Relaxed structures from a DFT study of these cases:
- a 2-atom Ru cluster on bare TiN(100)
- a single Ru adatom on bare TiN(100)
- a 3-atom Ru cluster on bare TiN(100)
- a 4-atom Ru cluster on bare TiN(100)
- a 5-atom Ru cluster on bare TiN(100)
- a 6-atom Ru cluster on bare TiN(100)

They can include metastable forms and reference structures, such as a clean host or a free molecule. Learned potentials proposed many of the starting structures, and made any amorphous part.

A slab (N52RuTi52), relaxed in r2SCAN+rVV10 with the first 52 atoms held:
105
Lattice="10.77 0 0 0 10.77 0 0 0 24.9" pbc="T T F"
N 0 0 2
Ti 2.071 0.414 2
N 4.142 0.828 2
Ti 6.214 1.243 2
N 8.285 1.657 2
Ti 10.356 2.071 2
N 1.657 2.485 2
Ti 3.728 2.9 2
N 5.799 3.314 2
Ti 7.87 3.728 2
N 9.942 4.142 2
Ti 1.243 4.556 2
N 3.314 4.971 2
Ti 5.385 5.385 2
N 7.456 5.799 2
Ti 9.527 6.214 2
N 0.828 6.628 2
Ti 2.9 7.042 2
N 4.971 7.456 2
Ti 7.042 7.87 2
N 9.113 8.285 2
Ti 0.414 8.699 2
N 2.485 9.113 2
Ti 4.556 9.527 2
N 6.628 9.942 2
Ti 8.699 10.356 2
Ti 0 0 4.112
N 2.071 0.414 4.112
Ti 4.142 0.828 4.112
N 6.214 1.243 4.112
Ti 8.285 1.657 4.112
N 10.356 2.071 4.112
Ti 1.657 2.485 4.112
N 3.728 2.9 4.112
Ti 5.799 3.314 4.112
N 7.87 3.728 4.112
Ti 9.942 4.142 4.112
N 1.243 4.556 4.112
Ti 3.314 4.971 4.112
N 5.385 5.385 4.112
Ti 7.456 5.799 4.112
N 9.527 6.214 4.112
Ti 0.828 6.628 4.112
N 2.9 7.042 4.112
Ti 4.971 7.456 4.112
N 7.042 7.87 4.112
Ti 9.113 8.285 4.112
N 0.414 8.699 4.112
Ti 2.485 9.113 4.112
N 4.556 9.527 4.112
Ti 6.628 9.942 4.112
N 8.699 10.356 4.112
Ti 2.069 0.417 6.213
N 4.145 0.831 6.241
Ti 6.238 1.235 6.227
Ti 10.335 2.056 6.226
N 1.653 2.485 6.241
Ti 3.731 2.904 6.222
N 5.8 3.314 6.241
Ti 7.871 3.719 6.215
N 9.943 4.142 6.238
Ti 1.247 4.557 6.222
N 3.314 4.972 6.236
Ti 5.383 5.388 6.226
N 7.455 5.797 6.245
Ti 9.527 6.212 6.223
N 0.829 6.629 6.24
Ti 2.901 7.04 6.225
N 4.971 7.458 6.242
Ti 7.043 7.881 6.233
N 9.114 8.279 6.249
Ti 0.41 8.707 6.234
N 2.484 9.114 6.24
Ti 4.552 9.527 6.216
Ti 8.696 10.369 6.225
N 0.003 -0.001 6.269
N 8.283 1.662 6.266
N 6.624 9.939 6.269
Ti 4.133 0.834 8.229
Ti 1.662 2.493 8.23
Ti 5.79 3.319 8.233
Ti 9.945 4.156 8.231
Ti 3.314 4.972 8.234
Ti 7.448 5.803 8.238
Ti 0.837 6.628 8.236
Ti 4.97 7.452 8.24
Ti 2.487 9.11 8.236
N 8.71 10.297 8.213
N 6.175 1.266 8.341
N 10.381 2.107 8.342
Ti 9.123 8.232 8.26
Ti 6.61 9.928 8.325
Ti 0.021 10.762 8.325
N 2.061 0.414 8.396
Ti 8.285 1.662 8.432
N 3.728 2.902 8.389
N 7.868 3.727 8.388
N 1.247 4.556 8.385
N 5.384 5.388 8.395
N 9.53 6.203 8.404
N 2.899 7.041 8.391
N 7.038 7.86 8.387
N 0.422 8.689 8.386
N 4.563 9.531 8.396
Ru 8.605 0.03 10.063

A slab (N52RuTi52), relaxed in r2SCAN+rVV10 with the first 52 atoms held:
105
Lattice="10.77 0 0 0 10.77 0 0 0 24.9" pbc="T T F"
N 0 0 2
Ti 2.071 0.414 2
N 4.142 0.828 2
Ti 6.214 1.243 2
N 8.285 1.657 2
Ti 10.356 2.071 2
N 1.657 2.485 2
Ti 3.728 2.9 2
N 5.799 3.314 2
Ti 7.87 3.728 2
N 9.942 4.142 2
Ti 1.243 4.556 2
N 3.314 4.971 2
Ti 5.385 5.385 2
N 7.456 5.799 2
Ti 9.527 6.214 2
N 0.828 6.628 2
Ti 2.9 7.042 2
N 4.971 7.456 2
Ti 7.042 7.87 2
N 9.113 8.285 2
Ti 0.414 8.699 2
N 2.485 9.113 2
Ti 4.556 9.527 2
N 6.628 9.942 2
Ti 8.699 10.356 2
Ti 0 0 4.112
N 2.071 0.414 4.112
Ti 4.142 0.828 4.112
N 6.214 1.243 4.112
Ti 8.285 1.657 4.112
N 10.356 2.071 4.112
Ti 1.657 2.485 4.112
N 3.728 2.9 4.112
Ti 5.799 3.314 4.112
N 7.87 3.728 4.112
Ti 9.942 4.142 4.112
N 1.243 4.556 4.112
Ti 3.314 4.971 4.112
N 5.385 5.385 4.112
Ti 7.456 5.799 4.112
N 9.527 6.214 4.112
Ti 0.828 6.628 4.112
N 2.9 7.042 4.112
Ti 4.971 7.456 4.112
N 7.042 7.87 4.112
Ti 9.113 8.285 4.112
N 0.414 8.699 4.112
Ti 2.485 9.113 4.112
N 4.556 9.527 4.112
Ti 6.628 9.942 4.112
N 8.699 10.356 4.112
N 0 0.001 6.24
Ti 2.073 0.413 6.225
N 4.143 0.83 6.241
Ti 6.214 1.254 6.233
N 8.286 1.651 6.247
Ti 10.352 2.079 6.235
N 1.656 2.486 6.24
Ti 3.724 2.9 6.216
Ti 7.867 3.742 6.225
Ti 1.24 4.559 6.214
N 3.316 4.974 6.24
Ti 5.41 5.378 6.228
Ti 9.506 6.198 6.226
N 0.825 6.627 6.24
Ti 2.902 7.046 6.222
N 4.971 7.456 6.24
Ti 7.042 7.861 6.215
N 9.114 8.284 6.238
Ti 0.418 8.699 6.222
N 2.486 9.114 6.236
Ti 4.555 9.53 6.226
N 6.627 9.939 6.244
Ti 8.698 10.354 6.224
N 5.796 3.312 6.268
N 9.944 4.142 6.268
N 7.454 5.804 6.265
Ti 0.009 0 8.235
Ti 4.14 0.823 8.239
Ti 1.658 2.482 8.236
N 7.883 3.667 8.216
Ti 3.304 4.976 8.228
Ti 0.834 6.636 8.229
Ti 4.96 7.463 8.232
Ti 9.117 8.299 8.231
Ti 2.485 9.114 8.234
Ti 6.619 9.946 8.237
Ti 8.297 1.603 8.257
Ti 5.782 3.298 8.325
Ti 9.963 4.134 8.323
N 5.345 5.41 8.34
N 9.552 6.249 8.341
N 2.071 0.414 8.391
N 6.21 1.232 8.386
N 10.363 2.062 8.386
N 3.735 2.903 8.394
N 1.233 4.556 8.396
Ti 7.456 5.804 8.437
N 2.9 7.044 8.388
N 7.039 7.87 8.388
N 0.418 8.698 8.384
N 4.556 9.531 8.394
N 8.701 10.344 8.403
Ru 7.769 4.186 10.063

A slab (N52RuTi52), relaxed in RPBE with the first 52 atoms held:
105
Lattice="10.77 0 0 0 10.77 0 0 0 24.9" pbc="T T F"
N 0 0 2
Ti 2.071 0.414 2
N 4.142 0.828 2
Ti 6.214 1.243 2
N 8.285 1.657 2
Ti 10.356 2.071 2
N 1.657 2.485 2
Ti 3.728 2.9 2
N 5.799 3.314 2
Ti 7.87 3.728 2
N 9.942 4.142 2
Ti 1.243 4.556 2
N 3.314 4.971 2
Ti 5.385 5.385 2
N 7.456 5.799 2
Ti 9.527 6.214 2
N 0.828 6.628 2
Ti 2.9 7.042 2
N 4.971 7.456 2
Ti 7.042 7.87 2
N 9.113 8.285 2
Ti 0.414 8.699 2
N 2.485 9.113 2
Ti 4.556 9.527 2
N 6.628 9.942 2
Ti 8.699 10.356 2
Ti 0 0 4.112
N 2.071 0.414 4.112
Ti 4.142 0.828 4.112
N 6.214 1.243 4.112
Ti 8.285 1.657 4.112
N 10.356 2.071 4.112
Ti 1.657 2.485 4.112
N 3.728 2.9 4.112
Ti 5.799 3.314 4.112
N 7.87 3.728 4.112
Ti 9.942 4.142 4.112
N 1.243 4.556 4.112
Ti 3.314 4.971 4.112
N 5.385 5.385 4.112
Ti 7.456 5.799 4.112
N 9.527 6.214 4.112
Ti 0.828 6.628 4.112
N 2.9 7.042 4.112
Ti 4.971 7.456 4.112
N 7.042 7.87 4.112
Ti 9.113 8.285 4.112
N 0.414 8.699 4.112
Ti 2.485 9.113 4.112
N 4.556 9.527 4.112
Ti 6.628 9.942 4.112
N 8.699 10.356 4.112
N 0 0.002 6.278
Ti 2.072 0.412 6.27
N 4.143 0.829 6.279
Ti 6.216 1.252 6.281
N 8.286 1.652 6.3
Ti 10.35 2.078 6.282
N 1.656 2.486 6.277
Ti 3.724 2.899 6.258
N 5.795 3.312 6.31
Ti 7.869 3.736 6.276
N 9.945 4.143 6.311
Ti 1.242 4.559 6.255
N 3.316 4.973 6.277
Ti 5.402 5.379 6.274
N 7.454 5.804 6.314
Ti 9.514 6.202 6.273
N 0.826 6.628 6.278
Ti 2.902 7.046 6.268
N 4.971 7.456 6.279
Ti 7.041 7.867 6.256
N 9.115 8.283 6.276
Ti 0.417 8.7 6.268
N 2.486 9.114 6.274
Ti 4.555 9.529 6.272
N 6.627 9.941 6.281
Ti 8.699 10.352 6.264
Ti 0.009 0 8.303
Ti 4.14 0.821 8.306
Ti 1.661 2.481 8.302
N 7.876 3.694 8.28
Ti 3.304 4.977 8.295
Ti 0.834 6.637 8.297
Ti 4.961 7.461 8.301
Ti 9.118 8.296 8.298
Ti 2.486 9.114 8.302
Ti 6.62 9.944 8.303
Ti 8.293 1.613 8.356
Ti 5.771 3.301 8.396
Ti 9.97 4.14 8.4
N 5.352 5.405 8.433
N 9.55 6.246 8.433
N 2.07 0.414 8.48
N 6.206 1.229 8.469
N 10.368 2.061 8.469
N 3.732 2.903 8.486
N 1.235 4.556 8.485
Ti 7.455 5.808 8.472
N 2.901 7.044 8.479
N 7.042 7.864 8.48
N 0.417 8.698 8.475
N 4.556 9.53 8.485
N 8.699 10.352 8.494
Ru 7.819 4.015 10.17

A slab (N52RuTi52), relaxed in PBEsol with the first 52 atoms held:
105
Lattice="10.77 0 0 0 10.77 0 0 0 24.9" pbc="T T F"
N 0 0 2
Ti 2.071 0.414 2
N 4.142 0.828 2
Ti 6.214 1.243 2
N 8.285 1.657 2
Ti 10.356 2.071 2
N 1.657 2.485 2
Ti 3.728 2.9 2
N 5.799 3.314 2
Ti 7.87 3.728 2
N 9.942 4.142 2
Ti 1.243 4.556 2
N 3.314 4.971 2
Ti 5.385 5.385 2
N 7.456 5.799 2
Ti 9.527 6.214 2
N 0.828 6.628 2
Ti 2.9 7.042 2
N 4.971 7.456 2
Ti 7.042 7.87 2
N 9.113 8.285 2
Ti 0.414 8.699 2
N 2.485 9.113 2
Ti 4.556 9.527 2
N 6.628 9.942 2
Ti 8.699 10.356 2
Ti 0 0 4.112
N 2.071 0.414 4.112
Ti 4.142 0.828 4.112
N 6.214 1.243 4.112
Ti 8.285 1.657 4.112
N 10.356 2.071 4.112
Ti 1.657 2.485 4.112
N 3.728 2.9 4.112
Ti 5.799 3.314 4.112
N 7.87 3.728 4.112
Ti 9.942 4.142 4.112
N 1.243 4.556 4.112
Ti 3.314 4.971 4.112
N 5.385 5.385 4.112
Ti 7.456 5.799 4.112
N 9.527 6.214 4.112
Ti 0.828 6.628 4.112
N 2.9 7.042 4.112
Ti 4.971 7.456 4.112
N 7.042 7.87 4.112
Ti 9.113 8.285 4.112
N 0.414 8.699 4.112
Ti 2.485 9.113 4.112
N 4.556 9.527 4.112
Ti 6.628 9.942 4.112
N 8.699 10.356 4.112
N 0 0.001 6.221
Ti 2.073 0.412 6.203
N 4.142 0.829 6.221
Ti 6.215 1.253 6.212
N 8.286 1.649 6.235
Ti 10.35 2.078 6.213
N 1.655 2.485 6.219
Ti 3.723 2.899 6.195
N 5.793 3.311 6.246
Ti 7.869 3.736 6.213
N 9.947 4.142 6.247
Ti 1.242 4.559 6.193
N 3.316 4.974 6.219
Ti 5.405 5.378 6.209
N 7.454 5.805 6.248
Ti 9.511 6.199 6.209
N 0.826 6.628 6.22
Ti 2.901 7.046 6.202
N 4.971 7.456 6.221
Ti 7.042 7.867 6.194
N 9.115 8.284 6.218
Ti 0.417 8.7 6.202
N 2.485 9.114 6.216
Ti 4.554 9.529 6.205
N 6.627 9.941 6.223
Ti 8.699 10.354 6.203
Ti 0.008 0.001 8.199
Ti 4.141 0.822 8.201
Ti 8.293 1.611 8.238
Ti 1.659 2.482 8.198
N 7.878 3.682 8.175
Ti 3.306 4.977 8.192
Ti 0.832 6.636 8.194
Ti 4.961 7.46 8.197
Ti 9.118 8.296 8.195
Ti 2.486 9.113 8.197
Ti 6.62 9.945 8.199
Ti 5.775 3.3 8.279
Ti 9.969 4.137 8.279
N 5.347 5.408 8.322
Ti 7.455 5.812 8.346
N 9.553 6.249 8.322
N 2.07 0.413 8.358
N 6.207 1.23 8.353
N 10.366 2.061 8.354
N 3.733 2.902 8.361
N 1.235 4.556 8.361
N 2.9 7.044 8.356
N 7.041 7.866 8.354
N 0.419 8.699 8.353
N 4.556 9.53 8.362
N 8.7 10.348 8.37
Ru 7.8 4.074 10.009

A slab (N52Ru2Ti52, net moment 1.8 μB), relaxed in r2SCAN+rVV10 with the first 52 atoms held:
106
Lattice="10.77 0 0 0 10.77 0 0 0 24.9" pbc="T T F"
N 0 0 2
Ti 2.071 0.414 2
N 4.142 0.828 2
Ti 6.214 1.243 2
N 8.285 1.657 2
Ti 10.356 2.071 2
N 1.657 2.485 2
Ti 3.728 2.9 2
N 5.799 3.314 2
Ti 7.87 3.728 2
N 9.942 4.142 2
Ti 1.243 4.556 2
N 3.314 4.971 2
Ti 5.385 5.385 2
N 7.456 5.799 2
Ti 9.527 6.214 2
N 0.828 6.628 2
Ti 2.9 7.042 2
N 4.971 7.456 2
Ti 7.042 7.87 2
N 9.113 8.285 2
Ti 0.414 8.699 2
N 2.485 9.113 2
Ti 4.556 9.527 2
N 6.628 9.942 2
Ti 8.699 10.356 2
Ti 0 0 4.112
N 2.071 0.414 4.112
Ti 4.142 0.828 4.112
N 6.214 1.243 4.112
Ti 8.285 1.657 4.112
N 10.356 2.071 4.112
Ti 1.657 2.485 4.112
N 3.728 2.9 4.112
Ti 5.799 3.314 4.112
N 7.87 3.728 4.112
Ti 9.942 4.142 4.112
N 1.243 4.556 4.112
Ti 3.314 4.971 4.112
N 5.385 5.385 4.112
Ti 7.456 5.799 4.112
N 9.527 6.214 4.112
Ti 0.828 6.628 4.112
N 2.9 7.042 4.112
Ti 4.971 7.456 4.112
N 7.042 7.87 4.112
Ti 9.113 8.285 4.112
N 0.414 8.699 4.112
Ti 2.485 9.113 4.112
N 4.556 9.527 4.112
Ti 6.628 9.942 4.112
N 8.699 10.356 4.112
N 10.768 -0.001 6.237
Ti 2.067 0.423 6.221
N 4.141 0.83 6.243
Ti 6.213 1.243 6.209
N 8.286 1.656 6.244
Ti 10.361 2.062 6.22
N 1.659 2.486 6.237
Ti 3.731 2.91 6.23
Ti 7.863 3.733 6.211
N 9.943 4.14 6.238
Ti 1.246 4.551 6.216
Ti 9.518 6.223 6.21
N 0.829 6.628 6.244
Ti 2.909 7.033 6.209
Ti 0.411 8.704 6.216
N 2.484 9.115 6.239
Ti 4.565 9.523 6.211
Ti 8.696 10.345 6.23
N 5.8 3.31 6.26
N 3.312 4.97 6.26
Ti 5.394 5.399 6.254
N 7.464 5.794 6.273
N 4.963 7.461 6.273
Ti 7.033 7.857 6.257
N 9.115 8.285 6.26
N 6.627 9.945 6.261
Ti 10.768 0.004 8.236
Ti 4.132 0.832 8.235
Ti 8.295 1.654 8.235
Ti 1.659 2.481 8.236
Ti 9.959 4.133 8.227
N 5.365 5.354 8.221
Ti 0.829 6.628 8.232
N 7.062 7.901 8.221
Ti 2.468 9.124 8.228
Ti 5.803 3.275 8.299
Ti 3.279 4.96 8.3
Ti 9.15 8.294 8.3
Ti 6.624 9.982 8.3
N 2.069 0.419 8.386
N 6.213 1.243 8.4
N 10.358 2.067 8.385
N 3.722 2.892 8.385
N 7.9 3.716 8.358
N 1.243 4.555 8.395
Ti 7.505 5.763 8.416
N 9.548 6.193 8.356
N 2.88 7.062 8.357
Ti 4.92 7.49 8.416
N 0.413 8.7 8.395
N 4.527 9.54 8.358
N 8.706 10.364 8.385
Ru 5.519 5.589 10.118
Ru 6.91 7.669 10.117

A slab (N52Ru2Ti52, net moment 1.8 μB), relaxed in r2SCAN+rVV10 with the first 52 atoms held:
106
Lattice="10.77 0 0 0 10.77 0 0 0 24.9" pbc="T T F"
N 0 0 2
Ti 2.071 0.414 2
N 4.142 0.828 2
Ti 6.214 1.243 2
N 8.285 1.657 2
Ti 10.356 2.071 2
N 1.657 2.485 2
Ti 3.728 2.9 2
N 5.799 3.314 2
Ti 7.87 3.728 2
N 9.942 4.142 2
Ti 1.243 4.556 2
N 3.314 4.971 2
Ti 5.385 5.385 2
N 7.456 5.799 2
Ti 9.527 6.214 2
N 0.828 6.628 2
Ti 2.9 7.042 2
N 4.971 7.456 2
Ti 7.042 7.87 2
N 9.113 8.285 2
Ti 0.414 8.699 2
N 2.485 9.113 2
Ti 4.556 9.527 2
N 6.628 9.942 2
Ti 8.699 10.356 2
Ti 0 0 4.112
N 2.071 0.414 4.112
Ti 4.142 0.828 4.112
N 6.214 1.243 4.112
Ti 8.285 1.657 4.112
N 10.356 2.071 4.112
Ti 1.657 2.485 4.112
N 3.728 2.9 4.112
Ti 5.799 3.314 4.112
N 7.87 3.728 4.112
Ti 9.942 4.142 4.112
N 1.243 4.556 4.112
Ti 3.314 4.971 4.112
N 5.385 5.385 4.112
Ti 7.456 5.799 4.112
N 9.527 6.214 4.112
Ti 0.828 6.628 4.112
N 2.9 7.042 4.112
Ti 4.971 7.456 4.112
N 7.042 7.87 4.112
Ti 9.113 8.285 4.112
N 0.414 8.699 4.112
Ti 2.485 9.113 4.112
N 4.556 9.527 4.112
Ti 6.628 9.942 4.112
N 8.699 10.356 4.112
Ti 2.067 0.412 6.216
N 4.142 0.829 6.244
Ti 6.218 1.246 6.216
N 8.284 1.659 6.237
Ti 10.348 2.067 6.221
N 1.655 2.484 6.239
Ti 3.736 2.909 6.211
Ti 7.86 3.731 6.23
N 9.941 4.141 6.244
Ti 1.248 4.565 6.212
Ti 9.527 6.213 6.209
Ti 7.037 7.862 6.212
N 9.114 8.286 6.244
Ti 0.425 8.696 6.23
Ti 4.548 9.518 6.211
N 6.63 9.943 6.239
Ti 8.707 10.361 6.221
N 0.001 10.768 6.237
N 5.8 3.312 6.261
N 3.309 4.963 6.272
Ti 5.371 5.394 6.256
N 7.46 5.8 6.261
N 0.825 6.627 6.261
Ti 2.913 7.033 6.256
N 4.976 7.464 6.272
N 2.485 9.115 6.26
Ti 4.142 0.828 8.233
Ti 8.29 1.659 8.236
Ti 1.646 2.467 8.228
Ti 9.938 4.13 8.235
N 5.415 5.365 8.221
N 2.87 7.062 8.221
Ti 9.116 8.297 8.236
Ti 6.638 9.96 8.228
Ti 10.765 10.768 8.236
Ti 5.811 3.277 8.299
Ti 7.497 5.802 8.3
Ti 0.787 6.625 8.3
Ti 2.474 9.15 8.299
N 2.07 0.413 8.395
N 6.215 1.244 8.395
N 10.351 2.069 8.386
N 3.708 2.879 8.357
N 7.878 3.721 8.384
N 1.23 4.527 8.358
Ti 3.279 4.922 8.418
N 9.527 6.213 8.401
Ti 5.005 7.505 8.417
N 7.054 7.9 8.357
N 0.406 8.705 8.384
N 4.577 9.548 8.357
N 8.704 10.358 8.386
Ru 5.183 5.52 10.116
Ru 3.102 6.906 10.116

A slab (N52Ru2Ti52, net moment 1.2 μB), relaxed in RPBE with the first 52 atoms held:
106
Lattice="10.77 0 0 0 10.77 0 0 0 24.9" pbc="T T F"
N 0 0 2
Ti 2.071 0.414 2
N 4.142 0.828 2
Ti 6.214 1.243 2
N 8.285 1.657 2
Ti 10.356 2.071 2
N 1.657 2.485 2
Ti 3.728 2.9 2
N 5.799 3.314 2
Ti 7.87 3.728 2
N 9.942 4.142 2
Ti 1.243 4.556 2
N 3.314 4.971 2
Ti 5.385 5.385 2
N 7.456 5.799 2
Ti 9.527 6.214 2
N 0.828 6.628 2
Ti 2.9 7.042 2
N 4.971 7.456 2
Ti 7.042 7.87 2
N 9.113 8.285 2
Ti 0.414 8.699 2
N 2.485 9.113 2
Ti 4.556 9.527 2
N 6.628 9.942 2
Ti 8.699 10.356 2
Ti 0 0 4.112
N 2.071 0.414 4.112
Ti 4.142 0.828 4.112
N 6.214 1.243 4.112
Ti 8.285 1.657 4.112
N 10.356 2.071 4.112
Ti 1.657 2.485 4.112
N 3.728 2.9 4.112
Ti 5.799 3.314 4.112
N 7.87 3.728 4.112
Ti 9.942 4.142 4.112
N 1.243 4.556 4.112
Ti 3.314 4.971 4.112
N 5.385 5.385 4.112
Ti 7.456 5.799 4.112
N 9.527 6.214 4.112
Ti 0.828 6.628 4.112
N 2.9 7.042 4.112
Ti 4.971 7.456 4.112
N 7.042 7.87 4.112
Ti 9.113 8.285 4.112
N 0.414 8.699 4.112
Ti 2.485 9.113 4.112
N 4.556 9.527 4.112
Ti 6.628 9.942 4.112
N 8.699 10.356 4.112
Ti 2.067 0.423 6.266
N 4.141 0.83 6.281
Ti 6.213 1.243 6.256
N 8.286 1.656 6.281
Ti 10.361 2.062 6.266
N 1.659 2.486 6.275
Ti 3.731 2.91 6.277
N 5.8 3.313 6.299
Ti 7.864 3.732 6.255
N 9.944 4.14 6.275
Ti 1.247 4.551 6.263
N 3.314 4.972 6.299
Ti 5.394 5.399 6.305
N 7.462 5.795 6.317
Ti 9.519 6.221 6.254
N 0.829 6.628 6.282
Ti 2.908 7.035 6.254
N 4.964 7.461 6.318
Ti 7.034 7.857 6.307
N 9.113 8.284 6.299
Ti 0.41 8.704 6.262
N 2.483 9.115 6.275
Ti 4.563 9.523 6.255
N 6.627 9.943 6.299
Ti 8.696 10.345 6.277
N 10.768 10.769 6.275
Ti 10.767 0.004 8.304
Ti 4.131 0.834 8.302
Ti 8.296 1.652 8.302
Ti 1.659 2.481 8.304
Ti 9.961 4.13 8.293
N 5.368 5.359 8.315
Ti 0.829 6.628 8.299
N 7.059 7.896 8.315
Ti 2.467 9.126 8.293
Ti 5.803 3.271 8.365
N 7.9 3.713 8.445
Ti 3.275 4.96 8.366
N 9.55 6.192 8.444
N 2.877 7.063 8.444
Ti 9.153 8.294 8.367
N 4.527 9.543 8.444
Ti 6.623 9.985 8.366
N 2.069 0.42 8.475
N 6.213 1.243 8.494
N 10.359 2.065 8.475
N 3.721 2.892 8.475
N 1.241 4.555 8.487
Ti 7.511 5.759 8.495
Ti 4.914 7.495 8.495
N 0.416 8.701 8.488
N 8.706 10.363 8.475
Ru 5.513 5.58 10.228
Ru 6.915 7.678 10.228

A slab (N52Ru2Ti52, net moment 1 μB), relaxed in PBEsol with the first 52 atoms held:
106
Lattice="10.77 0 0 0 10.77 0 0 0 24.9" pbc="T T F"
N 0 0 2
Ti 2.071 0.414 2
N 4.142 0.828 2
Ti 6.214 1.243 2
N 8.285 1.657 2
Ti 10.356 2.071 2
N 1.657 2.485 2
Ti 3.728 2.9 2
N 5.799 3.314 2
Ti 7.87 3.728 2
N 9.942 4.142 2
Ti 1.243 4.556 2
N 3.314 4.971 2
Ti 5.385 5.385 2
N 7.456 5.799 2
Ti 9.527 6.214 2
N 0.828 6.628 2
Ti 2.9 7.042 2
N 4.971 7.456 2
Ti 7.042 7.87 2
N 9.113 8.285 2
Ti 0.414 8.699 2
N 2.485 9.113 2
Ti 4.556 9.527 2
N 6.628 9.942 2
Ti 8.699 10.356 2
Ti 0 0 4.112
N 2.071 0.414 4.112
Ti 4.142 0.828 4.112
N 6.214 1.243 4.112
Ti 8.285 1.657 4.112
N 10.356 2.071 4.112
Ti 1.657 2.485 4.112
N 3.728 2.9 4.112
Ti 5.799 3.314 4.112
N 7.87 3.728 4.112
Ti 9.942 4.142 4.112
N 1.243 4.556 4.112
Ti 3.314 4.971 4.112
N 5.385 5.385 4.112
Ti 7.456 5.799 4.112
N 9.527 6.214 4.112
Ti 0.828 6.628 4.112
N 2.9 7.042 4.112
Ti 4.971 7.456 4.112
N 7.042 7.87 4.112
Ti 9.113 8.285 4.112
N 0.414 8.699 4.112
Ti 2.485 9.113 4.112
N 4.556 9.527 4.112
Ti 6.628 9.942 4.112
N 8.699 10.356 4.112
N 10.768 -0.001 6.217
Ti 2.067 0.423 6.199
N 4.141 0.831 6.222
Ti 6.213 1.243 6.194
N 8.286 1.655 6.222
Ti 10.36 2.062 6.199
N 1.658 2.486 6.217
Ti 3.732 2.911 6.212
N 5.8 3.31 6.237
Ti 7.863 3.73 6.191
N 9.944 4.139 6.218
Ti 1.248 4.552 6.198
N 3.312 4.971 6.237
Ti 5.392 5.397 6.243
Ti 9.522 6.222 6.192
N 0.829 6.628 6.222
Ti 2.905 7.034 6.191
Ti 7.035 7.859 6.243
N 9.115 8.285 6.237
Ti 0.409 8.703 6.198
N 2.483 9.116 6.218
Ti 4.564 9.525 6.191
N 6.627 9.945 6.237
Ti 8.695 10.345 6.212
N 7.463 5.794 6.254
N 4.963 7.461 6.254
Ti 10.766 0.005 8.2
Ti 4.13 0.833 8.199
Ti 8.297 1.653 8.199
Ti 1.661 2.481 8.2
Ti 9.962 4.13 8.192
N 5.365 5.355 8.209
Ti 0.829 6.628 8.196
N 7.062 7.901 8.209
Ti 2.465 9.126 8.192
Ti 5.803 3.268 8.252
N 7.903 3.712 8.331
Ti 3.272 4.96 8.253
N 9.551 6.191 8.332
N 2.876 7.064 8.332
Ti 9.156 8.295 8.253
N 4.524 9.543 8.331
Ti 6.624 9.988 8.252
N 2.067 0.42 8.352
N 6.213 1.243 8.37
N 10.36 2.065 8.352
N 3.72 2.89 8.357
N 1.241 4.552 8.363
Ti 7.523 5.753 8.357
Ti 4.903 7.503 8.357
N 0.416 8.703 8.363
N 8.707 10.365 8.357
Ru 5.531 5.606 10.066
Ru 6.897 7.652 10.066

A slab (N52Ru3Ti52, net moment 0.8 μB), relaxed in r2SCAN+rVV10 with the first 52 atoms held:
107
Lattice="10.77 0 0 0 10.77 0 0 0 24.9" pbc="T T F"
N 0 0 2
Ti 2.071 0.414 2
N 4.142 0.828 2
Ti 6.214 1.243 2
N 8.285 1.657 2
Ti 10.356 2.071 2
N 1.657 2.485 2
Ti 3.728 2.9 2
N 5.799 3.314 2
Ti 7.87 3.728 2
N 9.942 4.142 2
Ti 1.243 4.556 2
N 3.314 4.971 2
Ti 5.385 5.385 2
N 7.456 5.799 2
Ti 9.527 6.214 2
N 0.828 6.628 2
Ti 2.9 7.042 2
N 4.971 7.456 2
Ti 7.042 7.87 2
N 9.113 8.285 2
Ti 0.414 8.699 2
N 2.485 9.113 2
Ti 4.556 9.527 2
N 6.628 9.942 2
Ti 8.699 10.356 2
Ti 0 0 4.112
N 2.071 0.414 4.112
Ti 4.142 0.828 4.112
N 6.214 1.243 4.112
Ti 8.285 1.657 4.112
N 10.356 2.071 4.112
Ti 1.657 2.485 4.112
N 3.728 2.9 4.112
Ti 5.799 3.314 4.112
N 7.87 3.728 4.112
Ti 9.942 4.142 4.112
N 1.243 4.556 4.112
Ti 3.314 4.971 4.112
N 5.385 5.385 4.112
Ti 7.456 5.799 4.112
N 9.527 6.214 4.112
Ti 0.828 6.628 4.112
N 2.9 7.042 4.112
Ti 4.971 7.456 4.112
N 7.042 7.87 4.112
Ti 9.113 8.285 4.112
N 0.414 8.699 4.112
Ti 2.485 9.113 4.112
N 4.556 9.527 4.112
Ti 6.628 9.942 4.112
N 8.699 10.356 4.112
Ti 2.064 0.405 6.208
N 4.145 0.831 6.241
Ti 6.222 1.249 6.219
N 8.285 1.657 6.235
Ti 10.348 2.065 6.219
N 1.655 2.483 6.241
Ti 3.735 2.909 6.207
Ti 7.858 3.729 6.227
N 9.939 4.139 6.24
Ti 1.249 4.564 6.194
Ti 9.53 6.22 6.209
Ti 2.9 7.042 6.242
Ti 7.039 7.864 6.209
Ti 4.55 9.52 6.194
N 6.63 9.945 6.24
Ti 8.711 10.354 6.227
N 5.799 3.315 6.25
N 3.312 4.963 6.272
Ti 5.369 5.395 6.27
N 7.457 5.799 6.254
N 0.82 6.622 6.272
N 4.979 7.462 6.272
N 9.112 8.285 6.254
Ti 0.43 8.689 6.27
N 2.487 9.121 6.271
N 0 10.769 6.25
Ti 4.151 0.844 8.226
Ti 8.285 1.657 8.238
Ti 1.649 2.47 8.226
Ti 9.931 4.114 8.229
N 2.899 7.042 8.208
Ti 6.638 9.97 8.229
Ti 10.755 0.036 8.269
Ti 5.815 3.278 8.268
N 1.221 4.523 8.349
N 5.422 5.357 8.277
Ti 7.493 5.788 8.27
Ti 9.076 8.296 8.27
N 0.377 8.726 8.278
N 4.578 9.56 8.349
N 2.086 0.432 8.364
N 6.22 1.244 8.397
N 10.349 2.07 8.397
N 3.713 2.882 8.364
N 7.875 3.721 8.388
Ti 3.284 4.902 8.402
N 9.518 6.188 8.372
Ti 0.774 6.573 8.404
Ti 5.025 7.51 8.404
N 7.051 7.895 8.371
Ti 2.515 9.182 8.402
N 8.695 10.363 8.388
Ru 4.954 5.675 10.144
Ru 2.899 7.043 10.114
Ru 0.843 8.41 10.144
